Relaxed surfaces of MnCoGa (I4mm)

Miller indices refer to the conventional cell with roughly a = 3.1 Å, c = 8.2 Å. A slab's termination, or an adsorbate's site, needn't be the most stable one. Unless it was free, the lattice is the bulk crystal's, which may come from another functional.

A (110) slab (5 Co, 5 Ga and 5 Mn atoms, net moment 25 μB), relaxed in r2SCAN:
15
Lattice="4.3057 0 0 -2.1529 4.1428 0 0 0 22.8914" pbc="T T F"
Ga 2.153 1.476 6.99
Mn 2.153 4.111 7.09
Co 0 2.76 7.276
Mn 2.153 0.014 9.28
Ga 0 1.502 9.319
Co 2.153 2.833 9.288
Mn 0 0.002 11.446
Ga 2.153 1.522 11.446
Co 0 2.839 11.446
Mn 2.153 0.014 13.611
Ga 0 1.502 13.573
Co 2.153 2.833 13.604
Co 0 2.76 15.616
Mn 2.153 4.111 15.801
Ga 2.153 1.476 15.902

A (001) slab (4 Co, 4 Ga and 4 Mn atoms, net moment 20.6 μB), relaxed in r2SCAN with the first 4 atoms held:
12
Lattice="3.0446 0 0 0 3.0446 0 0 0 29.3398" pbc="T T F"
Co 0 0 12.582
Mn 1.522 1.522 13.914
Ga 0 0 15.426
Co 1.522 1.522 16.725
Ga 0 0 7.125
Co 1.522 1.522 8.393
Mn 0 0 9.755
Ga 1.522 1.522 11.291
Mn 0 0 18.062
Ga 1.522 1.522 19.557
Co 0 0 20.835
Mn 1.522 1.522 22.225

A (103) slab (6 Co, 6 Ga and 6 Mn atoms, net moment 30.2 μB), relaxed in r2SCAN with the first 6 atoms held:
18
Lattice="3.0446 0 0 -1.5223 6.166 0 0 0 24.6047" pbc="T T F"
Mn 1.522 1.65 11.231
Ga 0 3.792 11.328
Co 1.522 5.793 11.268
Co 1.522 3.538 13.313
Mn 0 5.56 13.277
Ga 0 1.537 13.373
Mn 1.522 6.136 6.975
Ga 1.522 2.14 7.215
Co 0 4.127 7.321
Mn 1.522 3.926 9.203
Ga 0 6.075 9.231
Co 0 1.902 9.284
Mn 0 3.292 15.336
Co 1.522 1.266 15.373
Ga 1.522 5.438 15.357
Co 0 5.085 17.202
Mn 0 0.987 17.458
Ga 1.522 3.171 17.541

A (105) slab (8 Co, 8 Ga and 8 Mn atoms, net moment 40.8 μB), relaxed in r2SCAN with the first 10 atoms held:
24
Lattice="3.0446 0 0 -1.5223 8.6659 0 0 0 25.3242" pbc="T T F"
Co 0 7.974 10.465
Mn 0 1.282 10.907
Ga 1.522 3.342 11.506
Co 0 5.3 11.92
Mn 1.522 7.274 12.362
Ga 1.522 0.668 12.962
Co 0 2.626 13.376
Mn 1.522 4.6 13.818
Ga 0 6.659 14.417
Co 1.522 8.618 14.831
Ga 0 2.773 7.183
Co 1.522 4.618 7.712
Mn 0 6.66 7.835
Ga 0 0.046 8.523
Co 1.522 1.984 9.029
Mn 0 3.993 9.513
Ga 1.522 6.057 10.01
Mn 1.522 1.91 15.284
Ga 0 3.975 15.775
Co 1.522 5.925 16.231
Mn 0 7.863 16.846
Ga 0 1.314 17.389
Co 1.522 3.234 17.511
Mn 0 5.238 18.124
